Relaxed surfaces of MoNiB2 (Pnma)

Miller indices refer to the conventional cell with roughly a = 6.0 Å, b = 3.1 Å, c = 7.9 Å. A slab's termination, or an adsorbate's site, needn't be the most stable one. Unless it was free, the lattice is the bulk crystal's, which may come from another functional.

A (001) slab (16 B, 8 Mo and 8 Ni atoms), relaxed in r2SCAN:
32
Lattice="3.0643 0 0 0 5.9804 0 0 0 29.1978" pbc="T T F"
B 2.298 2.08 7.373
Ni 2.298 0.061 7.654
B 0.766 1.394 7.749
Mo 0.766 3.656 7.8
B 2.298 4.589 9.257
Ni 0.766 0.006 9.532
Mo 2.298 2.173 9.714
B 0.766 4.024 10.011
B 0.766 1.021 11.252
Mo 2.298 5.226 11.593
Ni 0.766 2.991 11.684
B 2.298 1.561 12.005
B 0.766 4.407 13.234
Ni 2.298 2.984 13.542
Mo 0.766 0.745 13.616
B 2.298 4.946 13.966
B 2.298 1.955 15.232
Mo 0.766 3.735 15.582
Ni 2.298 5.974 15.656
B 0.766 1.417 15.964
B 2.298 4.551 17.192
Ni 0.766 0.001 17.513
Mo 2.298 2.236 17.605
B 0.766 4.011 17.945
B 0.766 1.033 19.187
Mo 2.298 5.164 19.483
Ni 0.766 2.996 19.665
B 2.298 1.599 19.941
Mo 0.766 0.666 21.398
B 0.766 4.384 21.449
Ni 2.298 3.052 21.543
B 2.298 5.07 21.825

A (001) slab (16 B, 8 Mo and 8 Ni atoms), relaxed in r2SCAN:
32
Lattice="3.0643 0 0 0 5.9804 0 0 0 29.2075" pbc="T T F"
B 0.766 3.336 7.421
B 2.298 4.007 7.561
Ni 0.766 5.38 7.644
Mo 2.298 1.735 7.788
B 0.766 0.932 9.302
Ni 0.766 3.027 9.522
Mo 2.298 5.275 9.777
B 2.298 1.593 10.001
B 0.766 4.404 11.252
Ni 2.298 2.984 11.495
Mo 0.766 0.791 11.677
B 2.298 4.928 12.027
B 2.298 1.967 13.234
Mo 0.766 3.741 13.596
Ni 2.298 0.004 13.679
B 0.766 1.428 13.994
B 2.298 4.552 15.214
Ni 0.766 5.976 15.528
Mo 2.298 2.239 15.612
B 0.766 4.014 15.973
B 0.766 1.053 17.18
Mo 2.298 5.189 17.531
Ni 0.766 2.996 17.712
B 2.298 1.576 17.956
B 0.766 4.387 19.207
Mo 0.766 0.705 19.431
Ni 2.298 2.953 19.686
B 2.298 5.048 19.905
Mo 0.766 4.246 21.419
Ni 2.298 0.601 21.564
B 0.766 1.974 21.646
B 2.298 2.644 21.787

A (210) slab (40 B, 20 Mo and 20 Ni atoms), relaxed in r2SCAN:
80
Lattice="7.9406 0 0 0 8.5629 0 0 0 24.2" pbc="T T F"
Ni 6.999 0.475 7.311
Ni 4.912 4.756 7.311
B 7.291 2.443 7.429
B 4.62 6.725 7.429
B 2.782 2.131 7.681
B 1.188 6.412 7.681
B 6.625 3.975 7.819
B 5.286 8.257 7.819
Mo 5.019 2.059 7.966
Mo 0.993 4.118 8.038
Mo 6.892 6.341 7.966
Mo 2.978 8.399 8.038
Ni 0.982 1.516 8.225
B 3.345 3.688 8.159
Ni 2.988 5.797 8.225
B 0.626 7.969 8.159
B 4.606 0.415 9.477
Ni 7.079 2.651 9.47
B 7.305 4.697 9.477
Ni 4.832 6.932 9.47
B 1.342 0.168 9.69
B 2.628 4.449 9.69
Mo 4.955 4.247 9.898
Mo 6.956 8.529 9.898
Mo 2.923 2.13 9.991
Mo 1.048 6.411 9.991
B 5.339 1.922 10.15
B 6.572 6.204 10.15
B 0.643 1.646 10.417
B 3.328 5.928 10.417
Ni 0.95 3.754 10.541
Ni 3.021 8.036 10.541
Ni 4.91 0.566 11.543
Ni 7.001 4.847 11.543
B 4.599 2.648 11.598
B 7.312 6.929 11.598
B 1.351 2.351 11.916
B 2.62 6.632 11.916
Mo 0.976 0.017 12.091
Mo 6.965 2.176 12.109
Mo 2.994 4.299 12.091
Mo 4.946 6.458 12.109
B 5.321 4.124 12.284
B 6.59 8.405 12.284
B 0.629 3.827 12.602
B 3.341 8.108 12.602
Ni 3.031 1.627 12.657
Ni 0.939 5.909 12.657
Ni 4.92 2.72 13.659
Ni 6.991 7.002 13.659
B 7.298 0.547 13.783
B 4.613 4.828 13.783
B 2.602 0.271 14.05
B 1.369 4.552 14.05
Mo 5.018 0.063 14.209
Mo 6.893 4.345 14.209
Mo 0.984 2.227 14.302
Mo 2.986 6.509 14.302
B 6.598 2.025 14.51
B 5.313 6.307 14.51
B 3.335 1.778 14.724
Ni 3.109 3.824 14.73
B 0.636 6.059 14.724
Ni 0.862 8.105 14.73
Ni 6.959 0.677 15.975
B 7.315 2.787 16.041
Ni 4.952 4.959 15.975
B 4.596 7.068 16.041
Mo 2.922 0.134 16.234
Mo 4.963 2.357 16.162
Mo 1.048 4.416 16.234
Mo 6.948 6.638 16.162
B 2.655 2.499 16.381
B 1.316 6.781 16.381
B 5.158 0.062 16.519
B 6.753 4.344 16.519
B 3.321 4.031 16.771
B 0.649 8.313 16.771
Ni 0.941 1.718 16.889
Ni 3.029 6 16.889

A (101) slab (24 B, 12 Mo and 12 Ni atoms), relaxed in r2SCAN:
48
Lattice="3.0643 0 0 0 9.9407 0 0 0 27.7977" pbc="T T F"
Ni 2.298 3.843 7.335
Ni 0.766 8.874 7.32
B 0.766 0.977 7.623
B 2.298 1.792 7.616
Mo 2.298 6.739 8.058
B 0.766 4.984 8.165
Mo 2.298 0.117 9.124
Mo 0.766 2.655 9.124
B 2.298 4.685 9.098
B 0.766 8.047 9.113
B 2.298 7.802 10.023
Mo 0.766 5.968 10.36
B 0.766 0.916 10.757
B 2.298 1.827 10.757
Ni 2.298 3.914 10.939
Ni 0.766 8.881 10.945
Ni 0.766 2.428 12.071
Ni 2.298 7.396 12.069
B 0.766 4.515 12.271
B 2.298 5.426 12.263
Mo 2.298 0.34 12.693
B 0.766 8.492 13.024
B 0.766 1.702 13.908
Mo 2.298 3.721 13.901
Mo 0.766 6.22 13.897
B 2.298 8.238 13.89
B 2.298 1.449 14.774
Mo 0.766 9.601 15.104
B 0.766 4.514 15.535
B 2.298 5.426 15.526
Ni 0.766 2.545 15.729
Ni 2.298 7.512 15.727
Ni 2.298 1.06 16.853
Ni 0.766 6.027 16.859
B 0.766 8.114 17.04
B 2.298 9.025 17.041
Mo 2.298 3.972 17.438
B 0.766 2.139 17.775
B 2.298 1.894 18.685
B 0.766 5.256 18.7
Mo 2.298 7.286 18.674
Mo 0.766 9.824 18.674
B 2.298 4.957 19.633
Mo 0.766 3.202 19.74
B 0.766 8.149 20.182
B 2.298 8.964 20.175
Ni 2.298 1.067 20.477
Ni 0.766 6.098 20.462

A (102) slab (32 B, 16 Mo and 16 Ni atoms), relaxed in r2SCAN:
64
Lattice="3.0643 0 0 0 14.3566 0 0 0 26.9864" pbc="T T F"
Mo 2.298 9.395 7.535
Ni 2.298 6.52 7.632
Mo 2.298 12.898 7.563
Ni 2.298 2.814 7.885
B 0.766 11.037 7.919
B 0.766 7.798 8.098
B 2.298 0.689 8.185
B 0.766 14.234 8.334
B 2.298 4.699 8.504
B 0.766 3.865 8.604
B 2.298 11.11 8.914
B 2.298 7.798 9.097
Ni 0.766 1.634 9.215
Ni 0.766 12.408 9.497
Mo 0.766 5.864 9.724
Mo 0.766 9.474 9.875
Mo 2.298 3.456 10.573
Mo 2.298 14.317 10.586
Ni 2.298 11.372 10.986
Ni 2.298 7.694 11.062
B 0.766 1.603 11.25
B 0.766 12.745 11.528
B 2.298 5.623 11.557
B 0.766 4.758 11.834
B 2.298 9.559 11.822
B 0.766 8.691 12.126
B 2.298 1.664 12.186
B 2.298 12.787 12.425
Ni 0.766 6.627 12.587
Ni 0.766 2.989 12.703
Mo 0.766 0.1 13.091
Mo 0.766 10.86 13.087
Mo 2.298 4.882 13.895
Mo 2.298 8.479 13.9
Ni 2.298 1.993 14.284
Ni 2.298 12.712 14.4
B 0.766 6.552 14.562
B 0.766 3.318 14.8
B 2.298 10.648 14.861
B 2.298 0.225 15.153
B 0.766 9.78 15.164
B 0.766 13.716 15.429
B 2.298 6.594 15.458
B 2.298 3.379 15.737
Ni 0.766 11.645 15.924
Ni 0.766 7.967 16
Mo 0.766 1.526 16.413
Mo 0.766 5.022 16.4
Mo 2.298 9.865 17.111
Mo 2.298 13.475 17.262
Ni 2.298 6.931 17.49
Ni 2.298 3.348 17.772
B 0.766 11.541 17.889
B 0.766 8.229 18.073
B 2.298 1.118 18.383
B 0.766 0.283 18.482
B 2.298 5.105 18.652
B 0.766 4.293 18.802
B 2.298 11.541 18.889
Ni 0.766 2.169 19.101
B 2.298 8.302 19.067
Mo 0.766 6.441 19.424
Ni 0.766 12.819 19.354
Mo 0.766 9.944 19.452
